Relaxed structures: CaAg4P2

Biaxial strain was applied to CaAg4P2 in the (001) plane. Positive strain is tensile. Indices refer to the conventional cell of the ordered crystal (Cmmm). The atoms and the rest of the lattice relaxed, so that the only stress is the imposed one.

CaAg4P2 (Cmmm), relaxed in r2SCAN+D3(BJ)-ATM (our DFT code):
{"group": "Cmmm", "cell": {"a": 4.116, "b": 15.014, "c": 4.099}, "sites": [["Ag", "4i", 0, 0.3178, 0], ["Ag", "4j", 0, 0.1797, 0.5], ["Ca", "2a", 0, 0, 0], ["P", "4j", 0, 0.4263, 0.5]]}

CaAg4P2 (Cmmm), relaxed in HSE06 (our DFT code):
{"group": "Cmmm", "cell": {"a": 4.196, "b": 14.825, "c": 4.175}, "sites": [["Ag", "4i", 0, 0.3196, 0], ["Ag", "4j", 0, 0.1773, 0.5], ["Ca", "2a", 0, 0, 0], ["P", "4j", 0, 0.4252, 0.5]]}

CaAg4P2 (Cmmm), relaxed in vdW-DF-C09 (SIESTA):
{"group": "Cmmm", "cell": {"a": 4.118, "b": 14.955, "c": 4.1}, "sites": [["Ag", "4i", 0, 0.3177, 0], ["Ag", "4j", 0, 0.1803, 0.5], ["Ca", "2a", 0, 0, 0], ["P", "4j", 0, 0.425, 0.5]]}

CaAg4P2 (Cmmm), -1.6% biaxial strain in the (001) plane, relaxed in r2SCAN (our DFT code):
{"group": "Cmmm", "cell": {"a": 4.071, "b": 14.843, "c": 4.19}, "sites": [["Ag", "4i", 0, 0.3186, 0], ["Ag", "4j", 0, 0.1802, 0.5], ["Ca", "2a", 0, 0, 0], ["P", "4j", 0, 0.4256, 0.5]]}

CaAg4P2 (Cmmm), -1.6% biaxial strain in the (001) plane, relaxed in PBEsol (our DFT code):
{"group": "Cmmm", "cell": {"a": 4.044, "b": 14.482, "c": 4.166}, "sites": [["Ag", "4i", 0, 0.32, 0], ["Ag", "4j", 0, 0.1795, 0.5], ["Ca", "2a", 0, 0, 0], ["P", "4j", 0, 0.4238, 0.5]]}

CaAg4P2 (Cmmm), -1.6% biaxial strain in the (001) plane, relaxed in r2SCAN+D3(BJ)-ATM (our DFT code):
{"group": "Cmmm", "cell": {"a": 4.05, "b": 14.773, "c": 4.169}, "sites": [["Ag", "4i", 0, 0.3189, 0], ["Ag", "4j", 0, 0.1801, 0.5], ["Ca", "2a", 0, 0, 0], ["P", "4j", 0, 0.4256, 0.5]]}

CaAg4P2 (Cmmm), -1.6% biaxial strain in the (001) plane, relaxed in HSE06 (our DFT code):
{"group": "Cmmm", "cell": {"a": 4.129, "b": 14.587, "c": 4.229}, "sites": [["Ag", "4i", 0, 0.3206, 0], ["Ag", "4j", 0, 0.1779, 0.5], ["Ca", "2a", 0, 0, 0], ["P", "4j", 0, 0.4245, 0.5]]}

CaAg4P2 (Cmmm), -1.6% biaxial strain in the (001) plane, relaxed in vdW-DF-C09 (SIESTA):
{"group": "Cmmm", "cell": {"a": 4.051, "b": 14.723, "c": 4.172}, "sites": [["Ag", "4i", 0, 0.3189, 0], ["Ag", "4j", 0, 0.1809, 0.5], ["Ca", "2a", 0, 0, 0], ["P", "4j", 0, 0.4244, 0.5]]}

CaAg4P2 (Cmmm), -0.8% biaxial strain in the (001) plane, relaxed in r2SCAN (our DFT code):
{"group": "Cmmm", "cell": {"a": 4.104, "b": 14.964, "c": 4.157}, "sites": [["Ag", "4i", 0, 0.3181, 0], ["Ag", "4j", 0, 0.18, 0.5], ["Ca", "2a", 0, 0, 0], ["P", "4j", 0, 0.4259, 0.5]]}

CaAg4P2 (Cmmm), -0.8% biaxial strain in the (001) plane, relaxed in PBEsol (our DFT code):
{"group": "Cmmm", "cell": {"a": 4.077, "b": 14.6, "c": 4.131}, "sites": [["Ag", "4i", 0, 0.3195, 0], ["Ag", "4j", 0, 0.1793, 0.5], ["Ca", "2a", 0, 0, 0], ["P", "4j", 0, 0.4241, 0.5]]}

CaAg4P2 (Cmmm), -0.8% biaxial strain in the (001) plane, relaxed in r2SCAN+D3(BJ)-ATM (our DFT code):
{"group": "Cmmm", "cell": {"a": 4.083, "b": 14.893, "c": 4.135}, "sites": [["Ag", "4i", 0, 0.3183, 0], ["Ag", "4j", 0, 0.1799, 0.5], ["Ca", "2a", 0, 0, 0], ["P", "4j", 0, 0.4259, 0.5]]}

CaAg4P2 (Cmmm), -0.8% biaxial strain in the (001) plane, relaxed in HSE06 (our DFT code):
{"group": "Cmmm", "cell": {"a": 4.163, "b": 14.706, "c": 4.203}, "sites": [["Ag", "4i", 0, 0.3201, 0], ["Ag", "4j", 0, 0.1776, 0.5], ["Ca", "2a", 0, 0, 0], ["P", "4j", 0, 0.4249, 0.5]]}

CaAg4P2 (Cmmm), -0.8% biaxial strain in the (001) plane, relaxed in vdW-DF-C09 (SIESTA):
{"group": "Cmmm", "cell": {"a": 4.084, "b": 14.843, "c": 4.136}, "sites": [["Ag", "4i", 0, 0.3182, 0], ["Ag", "4j", 0, 0.1806, 0.5], ["Ca", "2a", 0, 0, 0], ["P", "4j", 0, 0.4247, 0.5]]}

CaAg4P2 (Cmmm), +0.8% biaxial strain in the (001) plane, relaxed in r2SCAN (our DFT code):
{"group": "Cmmm", "cell": {"a": 4.17, "b": 15.205, "c": 4.087}, "sites": [["Ag", "4i", 0, 0.3171, 0], ["Ag", "4j", 0, 0.1796, 0.5], ["Ca", "2a", 0, 0, 0], ["P", "4j", 0, 0.4267, 0.5]]}

CaAg4P2 (Cmmm), +0.8% biaxial strain in the (001) plane, relaxed in PBEsol (our DFT code):
{"group": "Cmmm", "cell": {"a": 4.143, "b": 14.835, "c": 4.06}, "sites": [["Ag", "4i", 0, 0.3184, 0], ["Ag", "4j", 0, 0.1787, 0.5], ["Ca", "2a", 0, 0, 0], ["P", "4j", 0, 0.4248, 0.5]]}

CaAg4P2 (Cmmm), +0.8% biaxial strain in the (001) plane, relaxed in r2SCAN+D3(BJ)-ATM (our DFT code):
{"group": "Cmmm", "cell": {"a": 4.149, "b": 15.134, "c": 4.064}, "sites": [["Ag", "4i", 0, 0.3173, 0], ["Ag", "4j", 0, 0.1794, 0.5], ["Ca", "2a", 0, 0, 0], ["P", "4j", 0, 0.4267, 0.5]]}

CaAg4P2 (Cmmm), +0.8% biaxial strain in the (001) plane, relaxed in HSE06 (our DFT code):
{"group": "Cmmm", "cell": {"a": 4.23, "b": 14.943, "c": 4.145}, "sites": [["Ag", "4i", 0, 0.3192, 0], ["Ag", "4j", 0, 0.177, 0.5], ["Ca", "2a", 0, 0, 0], ["P", "4j", 0, 0.4256, 0.5]]}

CaAg4P2 (Cmmm), +0.8% biaxial strain in the (001) plane, relaxed in vdW-DF-C09 (SIESTA):
{"group": "Cmmm", "cell": {"a": 4.15, "b": 15.082, "c": 4.061}, "sites": [["Ag", "4i", 0, 0.317, 0], ["Ag", "4j", 0, 0.18, 0.5], ["Ca", "2a", 0, 0, 0], ["P", "4j", 0, 0.4254, 0.5]]}

CaAg4P2 (Cmmm), +1.6% biaxial strain in the (001) plane, relaxed in r2SCAN (our DFT code):
{"group": "Cmmm", "cell": {"a": 4.203, "b": 15.326, "c": 4.052}, "sites": [["Ag", "4i", 0, 0.3166, 0], ["Ag", "4j", 0, 0.1794, 0.5], ["Ca", "2a", 0, 0, 0], ["P", "4j", 0, 0.4272, 0.5]]}

CaAg4P2 (Cmmm), +1.6% biaxial strain in the (001) plane, relaxed in PBEsol (our DFT code):
{"group": "Cmmm", "cell": {"a": 4.175, "b": 14.953, "c": 4.025}, "sites": [["Ag", "4i", 0, 0.3178, 0], ["Ag", "4j", 0, 0.1784, 0.5], ["Ca", "2a", 0, 0, 0], ["P", "4j", 0, 0.4251, 0.5]]}

CaAg4P2 (Cmmm), +1.6% biaxial strain in the (001) plane, relaxed in r2SCAN+D3(BJ)-ATM (our DFT code):
{"group": "Cmmm", "cell": {"a": 4.182, "b": 15.254, "c": 4.029}, "sites": [["Ag", "4i", 0, 0.3167, 0], ["Ag", "4j", 0, 0.1792, 0.5], ["Ca", "2a", 0, 0, 0], ["P", "4j", 0, 0.4271, 0.5]]}

CaAg4P2 (Cmmm), +1.6% biaxial strain in the (001) plane, relaxed in HSE06 (our DFT code):
{"group": "Cmmm", "cell": {"a": 4.263, "b": 15.061, "c": 4.116}, "sites": [["Ag", "4i", 0, 0.3188, 0], ["Ag", "4j", 0, 0.1767, 0.5], ["Ca", "2a", 0, 0, 0], ["P", "4j", 0, 0.426, 0.5]]}

CaAg4P2 (Cmmm), +1.6% biaxial strain in the (001) plane, relaxed in vdW-DF-C09 (SIESTA):
{"group": "Cmmm", "cell": {"a": 4.183, "b": 15.202, "c": 4.023}, "sites": [["Ag", "4i", 0, 0.3164, 0], ["Ag", "4j", 0, 0.1796, 0.5], ["Ca", "2a", 0, 0, 0], ["P", "4j", 0, 0.4258, 0.5]]}

CaAg4P2 (Cmmm), +1.6% biaxial strain in the (001) plane, other dimensions held, relaxed in r2SCAN (our DFT code):
{"group": "Cmmm", "cell": {"a": 4.203, "b": 15.326, "c": 4.122}, "sites": [["Ag", "4i", 0, 0.3168, 0], ["Ag", "4j", 0, 0.1799, 0.5], ["Ca", "2a", 0, 0, 0], ["P", "4j", 0, 0.4267, 0.5]]}

CaAg4P2 (Cmmm), +1.6% biaxial strain in the (001) plane, other dimensions held, relaxed in PBEsol (our DFT code):
{"group": "Cmmm", "cell": {"a": 4.175, "b": 14.953, "c": 4.095}, "sites": [["Ag", "4i", 0, 0.3181, 0], ["Ag", "4j", 0, 0.179, 0.5], ["Ca", "2a", 0, 0, 0], ["P", "4j", 0, 0.4246, 0.5]]}

CaAg4P2 (Cmmm), +1.6% biaxial strain in the (001) plane, other dimensions held, relaxed in r2SCAN+D3(BJ)-ATM (our DFT code):
{"group": "Cmmm", "cell": {"a": 4.182, "b": 15.254, "c": 4.099}, "sites": [["Ag", "4i", 0, 0.317, 0], ["Ag", "4j", 0, 0.1797, 0.5], ["Ca", "2a", 0, 0, 0], ["P", "4j", 0, 0.4267, 0.5]]}

CaAg4P2 (Cmmm), +1.6% biaxial strain in the (001) plane, other dimensions held, relaxed in HSE06 (our DFT code):
{"group": "Cmmm", "cell": {"a": 4.263, "b": 15.061, "c": 4.174}, "sites": [["Ag", "4i", 0, 0.3191, 0], ["Ag", "4j", 0, 0.177, 0.5], ["Ca", "2a", 0, 0, 0], ["P", "4j", 0, 0.4257, 0.5]]}

CaAg4P2 (Cmmm), +1.6% biaxial strain in the (001) plane, other dimensions held, relaxed in vdW-DF-C09 (SIESTA):
{"group": "Cmmm", "cell": {"a": 4.183, "b": 15.202, "c": 4.098}, "sites": [["Ag", "4i", 0, 0.3168, 0], ["Ag", "4j", 0, 0.1803, 0.5], ["Ca", "2a", 0, 0, 0], ["P", "4j", 0, 0.4253, 0.5]]}
